Relaxed structures from a DFT study of Al(dmap)I2 adsorbed on Al-terminated θ-CuAl2(001)

They can include metastable forms and reference structures, such as a clean host or a free molecule. Learned potentials proposed many of the starting structures, and made any amorphous part.

A slab (Al81C5Cu30H12I2NO), relaxed in rev-vdW-DF2 with the first 60 atoms held:
132
Lattice="13.5152 0 0 0 13.5152 0 0 0 27.5" pbc="T T F"
Al 2.275 0.068 6
Al 5.474 0.428 6
Al 13.447 2.275 6
Al 3.131 2.635 6
Al 7.681 2.771 6
Al 10.88 3.131 6
Al 5.338 4.978 6
Al 8.537 5.338 6
Al 13.087 5.474 6
Al 2.771 5.834 6
Al 10.744 7.681 6
Al 0.428 8.041 6
Al 4.978 8.177 6
Al 8.177 8.537 6
Al 2.635 10.384 6
Al 5.834 10.744 6
Al 10.384 10.88 6
Al 0.068 11.24 6
Al 8.041 13.087 6
Al 11.24 13.447 6
Cu 0 0 7.218
Cu 9.461 1.352 7.218
Cu 5.406 2.703 7.218
Cu 1.352 4.055 7.218
Cu 10.812 5.406 7.218
Cu 6.758 6.758 7.218
Cu 2.703 8.109 7.218
Cu 12.164 9.461 7.218
Cu 8.109 10.812 7.218
Cu 4.055 12.164 7.218
Al 3.987 0.924 8.435
Al 7.186 1.284 8.435
Al 11.736 1.419 8.435
Al 1.419 1.779 8.435
Al 9.393 3.627 8.435
Al 12.591 3.987 8.435
Al 3.627 4.122 8.435
Al 6.826 4.482 8.435
Al 1.284 6.33 8.435
Al 4.482 6.69 8.435
Al 9.033 6.826 8.435
Al 12.232 7.186 8.435
Al 6.69 9.033 8.435
Al 9.889 9.393 8.435
Al 0.924 9.529 8.435
Al 4.122 9.889 8.435
Al 12.096 11.736 8.435
Al 1.779 12.096 8.435
Al 6.33 12.232 8.435
Al 9.529 12.591 8.435
Cu 0 0 9.653
Cu 9.461 1.352 9.653
Cu 5.406 2.703 9.653
Cu 1.352 4.055 9.653
Cu 10.812 5.406 9.653
Cu 6.758 6.758 9.653
Cu 2.703 8.109 9.653
Cu 12.164 9.461 9.653
Cu 8.109 10.812 9.653
Cu 4.055 12.164 9.653
Al 2.274 0.081 10.82
Al 5.484 0.422 10.818
Al 13.426 2.281 10.794
Al 3.118 2.614 10.813
Al 7.688 2.787 10.818
Al 10.912 3.125 10.813
Al 5.328 4.981 10.81
Al 8.531 5.316 10.808
Al 2.803 5.824 10.78
Al 10.728 7.686 10.79
Al 4.981 8.192 10.815
Al 8.187 8.528 10.816
Al 2.608 10.388 10.794
Al 5.822 10.727 10.811
Al 10.404 10.908 10.81
Al 0.086 11.225 10.791
Al 8.027 13.091 10.815
Al 11.243 13.447 10.821
Al 13.084 5.503 10.87
Al 0.417 8.044 10.896
Cu 9.465 1.349 12.125
Cu 5.402 2.697 12.129
Cu 1.324 4.044 12.129
Cu 10.828 5.381 12.108
Cu 6.76 6.762 12.13
Cu 2.685 8.126 12.132
Cu 12.192 9.462 12.126
Cu 8.115 10.81 12.127
Cu 4.046 12.174 12.12
Cu 0.004 13.51 12.104
Al 11.78 1.498 13.049
Al 1.316 6.298 13.05
Al 9.882 9.325 13.049
Al 1.726 11.957 13.005
Al 3.889 0.954 13.075
Al 7.177 1.232 13.082
Al 1.393 1.781 13.123
Al 9.351 3.636 13.088
Al 3.634 4.16 13.079
Al 6.862 4.473 13.097
Al 4.465 6.645 13.081
Al 9.056 6.829 13.09
Al 6.624 9.055 13.083
Al 4.133 9.892 13.089
Al 12.1 11.737 13.098
Al 6.333 12.265 13.083
Al 9.604 12.571 13.081
Al 12.125 7.194 13.155
Al 12.581 3.994 13.261
Al 0.907 9.486 13.34
O 0.69 8.976 15.149
Al 0.034 7.219 15.414
H 2.368 11.121 15.731
H 11.549 9.383 15.79
I 12.245 4.525 15.936
H 13.455 10.717 15.977
C 0.644 9.909 16.256
I 2.27 6.233 16.433
H 10.667 7.942 16.354
C 2.012 10.498 16.564
C 11.373 8.727 16.654
H 2.738 9.69 16.738
N 12.648 8.098 17.088
C 0.127 9.138 17.473
H 10.944 9.317 17.482
H 1.956 11.131 17.463
H 11.611 6.507 18.02
H 0.965 8.612 17.953
H 13.193 9.831 18.207
C 12.393 7.233 18.266
H 13.313 6.696 18.528
H 12.065 7.854 19.117

A slab (Al81C5Cu30H12I2NO), relaxed in rev-vdW-DF2 with the first 60 atoms held:
132
Lattice="13.5152 0 0 0 13.5152 0 0 0 27.5" pbc="T T F"
Al 2.275 0.068 6
Al 5.474 0.428 6
Al 13.447 2.275 6
Al 3.131 2.635 6
Al 7.681 2.771 6
Al 10.88 3.131 6
Al 5.338 4.978 6
Al 8.537 5.338 6
Al 13.087 5.474 6
Al 2.771 5.834 6
Al 10.744 7.681 6
Al 0.428 8.041 6
Al 4.978 8.177 6
Al 8.177 8.537 6
Al 2.635 10.384 6
Al 5.834 10.744 6
Al 10.384 10.88 6
Al 0.068 11.24 6
Al 8.041 13.087 6
Al 11.24 13.447 6
Cu 0 0 7.218
Cu 9.461 1.352 7.218
Cu 5.406 2.703 7.218
Cu 1.352 4.055 7.218
Cu 10.812 5.406 7.218
Cu 6.758 6.758 7.218
Cu 2.703 8.109 7.218
Cu 12.164 9.461 7.218
Cu 8.109 10.812 7.218
Cu 4.055 12.164 7.218
Al 3.987 0.924 8.435
Al 7.186 1.284 8.435
Al 11.736 1.419 8.435
Al 1.419 1.779 8.435
Al 9.393 3.627 8.435
Al 12.591 3.987 8.435
Al 3.627 4.122 8.435
Al 6.826 4.482 8.435
Al 1.284 6.33 8.435
Al 4.482 6.69 8.435
Al 9.033 6.826 8.435
Al 12.232 7.186 8.435
Al 6.69 9.033 8.435
Al 9.889 9.393 8.435
Al 0.924 9.529 8.435
Al 4.122 9.889 8.435
Al 12.096 11.736 8.435
Al 1.779 12.096 8.435
Al 6.33 12.232 8.435
Al 9.529 12.591 8.435
Cu 0 0 9.653
Cu 9.461 1.352 9.653
Cu 5.406 2.703 9.653
Cu 1.352 4.055 9.653
Cu 10.812 5.406 9.653
Cu 6.758 6.758 9.653
Cu 2.703 8.109 9.653
Cu 12.164 9.461 9.653
Cu 8.109 10.812 9.653
Cu 4.055 12.164 9.653
Al 5.485 0.433 10.823
Al 3.108 2.592 10.776
Al 7.7 2.789 10.807
Al 10.925 3.109 10.775
Al 5.33 4.977 10.826
Al 8.54 5.327 10.823
Al 13.089 5.475 10.814
Al 2.795 5.818 10.792
Al 10.732 7.694 10.813
Al 0.432 8.02 10.81
Al 4.984 8.189 10.822
Al 8.192 8.531 10.814
Al 2.592 10.404 10.781
Al 5.817 10.734 10.808
Al 10.408 10.95 10.765
Al 8.034 13.094 10.815
Al 2.254 0.067 10.851
Al 13.44 2.237 10.909
Al 0.066 11.266 10.861
Al 11.294 13.485 10.918
Cu 9.466 1.341 12.116
Cu 5.417 2.715 12.12
Cu 1.331 4.067 12.075
Cu 10.818 5.41 12.124
Cu 6.758 6.755 12.143
Cu 2.72 8.1 12.112
Cu 12.184 9.456 12.117
Cu 8.091 10.813 12.103
Cu 4.047 12.194 12.129
Cu 0.033 13.504 12.248
Al 3.865 1.003 13.038
Al 0.994 9.622 13.026
Al 9.61 12.54 13.027
Al 7.178 1.253 13.087
Al 9.448 3.596 13.113
Al 12.53 3.863 13.052
Al 3.583 4.09 13.102
Al 6.946 4.444 13.069
Al 1.29 6.323 13.095
Al 4.446 6.58 13.068
Al 9.066 6.913 13.08
Al 12.32 7.152 13.059
Al 6.613 9.063 13.072
Al 9.894 9.418 13.062
Al 4.117 9.909 13.086
Al 6.343 12.282 13.084
Al 1.414 1.918 13.292
Al 12.1 11.627 13.252
Al 1.856 12.108 13.262
Al 11.638 1.349 13.364
O 12.425 11.821 15.099
Al 12.899 0.124 15.301
H 12.02 9.134 15.448
I 0.686 2.928 15.864
H 10.655 11.147 15.93
I 1.922 12.765 16.085
H 10.079 13.328 16.097
C 11.737 11.152 16.178
C 12.231 9.727 16.349
H 13.316 9.718 16.53
H 10.493 1.42 16.736
C 10.515 0.344 16.954
H 11.72 9.246 17.199
N 11.925 13.434 17.162
C 11.998 11.973 17.439
H 13.018 11.765 17.795
H 9.923 0.134 17.862
H 12.425 1.743 18.107
H 11.283 11.702 18.236
C 12.495 0.668 18.307
H 0.037 0.4 18.428
H 11.94 0.424 19.229

A slab (Al81C5Cu30H12I2NO), relaxed in rev-vdW-DF2 with the first 60 atoms held:
132
Lattice="13.5152 0 0 0 13.5152 0 0 0 27.5" pbc="T T F"
Al 2.275 0.068 6
Al 5.474 0.428 6
Al 13.447 2.275 6
Al 3.131 2.635 6
Al 7.681 2.771 6
Al 10.88 3.131 6
Al 5.338 4.978 6
Al 8.537 5.338 6
Al 13.087 5.474 6
Al 2.771 5.834 6
Al 10.744 7.681 6
Al 0.428 8.041 6
Al 4.978 8.177 6
Al 8.177 8.537 6
Al 2.635 10.384 6
Al 5.834 10.744 6
Al 10.384 10.88 6
Al 0.068 11.24 6
Al 8.041 13.087 6
Al 11.24 13.447 6
Cu 0 0 7.218
Cu 9.461 1.352 7.218
Cu 5.406 2.703 7.218
Cu 1.352 4.055 7.218
Cu 10.812 5.406 7.218
Cu 6.758 6.758 7.218
Cu 2.703 8.109 7.218
Cu 12.164 9.461 7.218
Cu 8.109 10.812 7.218
Cu 4.055 12.164 7.218
Al 3.987 0.924 8.435
Al 7.186 1.284 8.435
Al 11.736 1.419 8.435
Al 1.419 1.779 8.435
Al 9.393 3.627 8.435
Al 12.591 3.987 8.435
Al 3.627 4.122 8.435
Al 6.826 4.482 8.435
Al 1.284 6.33 8.435
Al 4.482 6.69 8.435
Al 9.033 6.826 8.435
Al 12.232 7.186 8.435
Al 6.69 9.033 8.435
Al 9.889 9.393 8.435
Al 0.924 9.529 8.435
Al 4.122 9.889 8.435
Al 12.096 11.736 8.435
Al 1.779 12.096 8.435
Al 6.33 12.232 8.435
Al 9.529 12.591 8.435
Cu 0 0 9.653
Cu 9.461 1.352 9.653
Cu 5.406 2.703 9.653
Cu 1.352 4.055 9.653
Cu 10.812 5.406 9.653
Cu 6.758 6.758 9.653
Cu 2.703 8.109 9.653
Cu 12.164 9.461 9.653
Cu 8.109 10.812 9.653
Cu 4.055 12.164 9.653
Al 2.279 0.087 10.786
Al 5.501 0.412 10.804
Al 13.426 2.281 10.812
Al 3.13 2.623 10.822
Al 7.685 2.781 10.815
Al 10.893 3.128 10.814
Al 5.322 4.991 10.813
Al 8.532 5.324 10.817
Al 13.094 5.486 10.804
Al 2.79 5.833 10.816
Al 10.721 7.698 10.808
Al 0.417 8.014 10.787
Al 4.985 8.196 10.798
Al 8.183 8.54 10.822
Al 5.82 10.713 10.806
Al 10.393 10.896 10.796
Al 8.037 13.084 10.826
Al 11.233 13.415 10.808
Al 2.614 10.399 10.865
Al 0.078 11.255 10.893
Cu 9.456 1.342 12.122
Cu 5.397 2.697 12.129
Cu 1.363 4.044 12.129
Cu 10.804 5.413 12.125
Cu 6.774 6.753 12.119
Cu 2.72 8.123 12.136
Cu 12.169 9.481 12.126
Cu 8.098 10.805 12.115
Cu 4.067 12.128 12.106
Cu 13.485 13.503 12.117
Al 6.58 9.05 13.045
Al 9.637 12.537 13.04
Al 3.964 0.897 13.084
Al 7.163 1.219 13.085
Al 11.746 1.49 13.059
Al 1.469 1.741 13.064
Al 9.352 3.628 13.085
Al 12.591 3.981 13.107
Al 3.661 4.221 13.074
Al 6.866 4.466 13.081
Al 1.232 6.334 13.07
Al 4.507 6.715 13.125
Al 9.066 6.925 13.071
Al 12.264 7.179 13.083
Al 9.902 9.417 13.118
Al 0.924 9.488 13.068
Al 1.839 12.189 13.13
Al 6.334 12.246 13.101
Al 4.106 9.909 13.286
Al 12.119 11.709 13.304
O 12.688 11.701 15.101
Al 0.969 11.181 15.396
H 11.402 13.243 15.593
H 2.184 0.399 16.011
H 13.462 0.599 16.023
I 3.855 10.412 15.992
C 12.057 12.514 16.114
I 0.338 8.756 16.281
H 10.345 11.258 16.429
C 13.181 13.334 16.749
C 11.179 11.665 17.02
N 0.907 12.532 17.004
C 2.065 13.471 17.01
H 2.978 12.922 17.264
H 11.72 10.813 17.45
H 12.857 0.313 17.681
H 1.888 0.753 17.751
H 10.758 12.281 17.83
C 0.858 11.852 18.327
H 13.511 11.182 18.382
H 1.772 11.258 18.453
H 0.794 12.609 19.127

A slab (Al81C5Cu30H12I2NO), relaxed in rev-vdW-DF2 with the first 60 atoms held:
132
Lattice="13.5152 0 0 0 13.5152 0 0 0 27.5" pbc="T T F"
Al 2.275 0.068 6
Al 5.474 0.428 6
Al 13.447 2.275 6
Al 3.131 2.635 6
Al 7.681 2.771 6
Al 10.88 3.131 6
Al 5.338 4.978 6
Al 8.537 5.338 6
Al 13.087 5.474 6
Al 2.771 5.834 6
Al 10.744 7.681 6
Al 0.428 8.041 6
Al 4.978 8.177 6
Al 8.177 8.537 6
Al 2.635 10.384 6
Al 5.834 10.744 6
Al 10.384 10.88 6
Al 0.068 11.24 6
Al 8.041 13.087 6
Al 11.24 13.447 6
Cu 0 0 7.218
Cu 9.461 1.352 7.218
Cu 5.406 2.703 7.218
Cu 1.352 4.055 7.218
Cu 10.812 5.406 7.218
Cu 6.758 6.758 7.218
Cu 2.703 8.109 7.218
Cu 12.164 9.461 7.218
Cu 8.109 10.812 7.218
Cu 4.055 12.164 7.218
Al 3.987 0.924 8.435
Al 7.186 1.284 8.435
Al 11.736 1.419 8.435
Al 1.419 1.779 8.435
Al 9.393 3.627 8.435
Al 12.591 3.987 8.435
Al 3.627 4.122 8.435
Al 6.826 4.482 8.435
Al 1.284 6.33 8.435
Al 4.482 6.69 8.435
Al 9.033 6.826 8.435
Al 12.232 7.186 8.435
Al 6.69 9.033 8.435
Al 9.889 9.393 8.435
Al 0.924 9.529 8.435
Al 4.122 9.889 8.435
Al 12.096 11.736 8.435
Al 1.779 12.096 8.435
Al 6.33 12.232 8.435
Al 9.529 12.591 8.435
Cu 0 0 9.653
Cu 9.461 1.352 9.653
Cu 5.406 2.703 9.653
Cu 1.352 4.055 9.653
Cu 10.812 5.406 9.653
Cu 6.758 6.758 9.653
Cu 2.703 8.109 9.653
Cu 12.164 9.461 9.653
Cu 8.109 10.812 9.653
Cu 4.055 12.164 9.653
Al 2.27 0.097 10.797
Al 5.462 0.43 10.839
Al 3.107 2.619 10.793
Al 7.683 2.785 10.808
Al 10.938 3.138 10.792
Al 5.303 4.98 10.807
Al 8.533 5.315 10.804
Al 2.764 5.821 10.831
Al 10.755 7.677 10.822
Al 0.397 7.991 10.784
Al 4.973 8.186 10.818
Al 8.206 8.527 10.801
Al 2.608 10.393 10.811
Al 5.817 10.727 10.81
Al 10.399 10.924 10.793
Al 0.08 11.244 10.816
Al 8.011 13.102 10.804
Al 11.249 13.462 10.829
Al 13.466 2.288 10.862
Al 13.066 5.449 10.879
Cu 0.009 0.043 12.134
Cu 9.472 1.356 12.123
Cu 5.393 2.691 12.126
Cu 1.342 4.042 12.128
Cu 10.827 5.433 12.131
Cu 6.741 6.75 12.122
Cu 2.688 8.093 12.122
Cu 12.162 9.467 12.124
Cu 8.094 10.823 12.115
Cu 4.038 12.175 12.132
Al 3.771 0.993 13.016
Al 11.772 1.605 13.035
Al 1.125 6.38 13.044
Al 9.851 9.367 13.028
Al 7.186 1.252 13.086
Al 9.372 3.646 13.057
Al 3.608 4.106 13.117
Al 6.863 4.457 13.08
Al 4.445 6.597 13.077
Al 9.018 6.871 13.053
Al 6.621 9.05 13.064
Al 0.929 9.56 13.076
Al 4.129 9.881 13.091
Al 12.079 11.77 13.091
Al 1.75 12.076 13.101
Al 6.335 12.289 13.076
Al 9.582 12.574 13.07
Al 12.069 7.305 13.322
Al 1.271 1.854 13.399
Al 12.646 4.135 13.362
O 12.068 7.144 15.21
Al 13.066 5.574 15.455
H 11.136 9.68 15.662
H 10.179 5.165 15.796
I 0.814 1.847 16.026
H 10.162 7.425 15.966
C 11.209 7.606 16.28
H 10.842 3.63 16.41
I 1.826 6.309 16.498
C 11.417 9.085 16.544
C 10.598 4.666 16.68
H 12.474 9.286 16.776
N 11.841 5.352 17.123
H 10.793 9.416 17.388
H 9.852 4.673 17.493
C 11.564 6.764 17.508
H 12.666 3.593 17.952
H 12.488 7.156 17.962
C 12.425 4.615 18.27
H 10.755 6.803 18.259
H 13.348 5.114 18.59
H 11.704 4.587 19.105
